Relaxed surfaces of Zn3Fe5 (Cmmm)

Miller indices refer to the conventional cell with roughly a = 2.9 Å, b = 4.1 Å, c = 16.6 Å. A slab's termination, or an adsorbate's site, needn't be the most stable one. Unless it was free, the lattice is the bulk crystal's, which may come from another functional.

A (118) slab (35 Fe and 21 Zn atoms, net moment 95.5 μB), relaxed in r2SCAN:
56
Lattice="2.5149 0 0 -1.1986 25.4216 0 0 0 25.0168" pbc="T T F"
Zn 0.476 20.31 7.088
Fe -0.355 13.663 7.284
Zn 0.002 9.742 7.836
Fe 0.891 15.821 7.907
Fe 1.647 3.129 8.036
Fe -0.68 22.356 7.96
Zn -0.354 18.161 8.371
Zn 0.692 24.635 8.479
Fe 0.419 5.289 8.663
Fe 1.351 11.818 8.653
Zn 1.7 7.63 9.125
Fe 0.813 1.32 9.445
Fe 1.371 20.386 9.419
Fe 0.431 14.02 9.476
Fe -0.081 3.51 10.228
Fe 0.909 9.894 10.188
Zn -0.631 16.28 10.185
Zn 0.384 22.652 10.209
Zn 1.446 5.791 10.939
Fe -0.124 12.072 10.941
Fe 0.737 18.458 10.86
Fe -0.742 24.843 10.993
Fe 1.928 1.564 11.748
Fe 0.308 7.998 11.665
Zn -0.137 20.69 11.731
Zn 1.462 14.34 11.804
Zn 0.958 3.836 12.508
Fe 1.848 10.161 12.45
Fe 0.358 16.547 12.508
Fe 1.383 22.933 12.567
Zn -0.745 18.755 13.213
Fe -0.012 6.109 13.269
Zn 0.854 12.404 13.286
Fe 0.408 25.097 13.352
Fe 1.459 8.251 14.024
Zn 0.47 1.882 14.078
Fe 0.841 21.022 14.076
Fe -0.02 14.636 14.157
Fe 1.997 4.162 14.789
Zn 0.333 10.442 14.808
Zn 1.348 16.814 14.832
Fe -0.192 23.201 14.829
Fe 0.286 19.074 15.54
Fe 1.102 6.353 15.571
Fe 1.861 12.708 15.598
Zn 0.216 0.043 15.892
Fe 1.496 2.384 16.354
Fe -0.634 21.276 16.364
Zn 0.025 8.459 16.538
Zn 1.071 14.933 16.646
Fe 0.268 4.544 16.98
Fe 1.397 10.738 17.057
Fe -0.174 17.274 17.11
Zn 0.715 23.352 17.181
Fe 1.072 19.431 17.733
Zn 0.241 12.784 17.928

A (116) slab (30 Fe and 18 Zn atoms, net moment 81.6 μB), relaxed in r2SCAN:
48
Lattice="2.5149 0 0 0.3585 21.8079 0 0 0 24.9655" pbc="T T F"
Fe 0.647 18.858 7.252
Zn 0.488 10.47 7.459
Fe 2.028 21.097 7.628
Zn 0.574 1.679 7.855
Fe 1.848 12.626 7.972
Zn 0.747 14.971 8.154
Fe 2.037 3.939 8.581
Fe 2.267 17.223 8.837
Fe 0.956 6.162 8.947
Zn 2.25 8.544 9.083
Fe 1.43 19.52 9.37
Fe 1.412 10.89 9.74
Zn 0.115 0.064 9.845
Zn 0.39 13.236 10.149
Fe 1.497 2.328 10.313
Fe 1.799 15.525 10.582
Fe 0.495 4.599 10.734
Fe 0.845 17.78 11.068
Zn 2.015 6.957 11.157
Fe 0.861 9.206 11.506
Zn 2.463 20.144 11.619
Zn 2.431 11.522 11.98
Fe 1.113 0.665 12.151
Fe 1.4 13.864 12.417
Fe 2.551 2.913 12.549
Fe 0.323 16.112 12.815
Zn 1.52 5.255 12.986
Zn 1.847 18.441 13.347
Fe 0.575 7.571 13.459
Zn 1.937 9.82 13.809
Fe 0.95 20.805 13.897
Fe 0.941 12.178 14.232
Fe 2.153 1.252 14.383
Fe 2.454 14.449 14.653
Zn 1.047 3.541 14.817
Zn 1.322 16.713 15.12
Fe 2.54 5.887 15.225
Fe 0.365 19.065 15.595
Zn 1.701 8.233 15.883
Fe 0.48 10.615 16.018
Fe 2.043 21.362 16.128
Fe 1.914 12.838 16.385
Zn 0.689 1.806 16.812
Fe 2.104 4.151 16.994
Zn 0.862 15.098 17.111
Fe 2.282 17.488 17.338
Zn 0.949 6.307 17.507
Fe 1.148 19.727 17.714

A (116) slab (30 Fe and 18 Zn atoms, net moment 81.8 μB), relaxed in r2SCAN with the first 20 atoms held:
48
Lattice="2.5149 0 0 0.3585 21.8079 0 0 0 24.56" pbc="T T F"
Zn 1.497 5.245 10.242
Fe 0.419 16.126 10.221
Fe 0.479 7.55 10.694
Zn 1.916 18.454 10.694
Zn 1.976 9.855 11.145
Fe 0.898 20.782 11.166
Fe 2.036 1.235 11.577
Fe 0.958 12.188 11.623
Fe 2.455 14.449 12.033
Zn 1.018 3.568 12.054
Fe 2.515 5.873 12.506
Zn 1.437 16.777 12.506
Zn 1.497 8.178 12.957
Fe 0.419 19.105 12.978
Fe 0.479 10.511 13.435
Fe 1.916 21.366 13.389
Fe 1.976 12.772 13.845
Zn 0.539 1.891 13.866
Fe 2.036 4.196 14.318
Zn 0.958 15.1 14.318
Zn 0.253 0.146 7.077
Fe 1.623 10.776 7.199
Zn 0.457 13.171 7.356
Fe 1.61 2.316 7.673
Fe 0.507 4.539 8.015
Fe 1.954 15.454 8.075
Zn 1.907 6.972 8.249
Fe 0.917 17.691 8.452
Zn 2.293 20.081 8.707
Fe 0.804 9.213 8.834
Fe 1.093 0.634 9.409
Zn 2.503 11.581 9.37
Fe 2.554 2.935 9.804
Fe 1.392 13.851 9.802
Zn 0.954 6.464 14.775
Fe 2.415 17.404 14.757
Fe 1.365 19.71 15.14
Fe 2.474 8.83 15.203
Fe 1.566 11.14 15.667
Zn 0.193 0.267 15.858
Fe 1.55 2.621 16.076
Zn 0.484 13.408 16.284
Fe 1.913 15.823 16.544
Zn 0.486 4.858 16.776
Fe 0.804 18.053 16.881
Fe 1.895 7.274 16.976
Fe 0.735 9.522 17.304
Zn 2.168 20.223 17.478
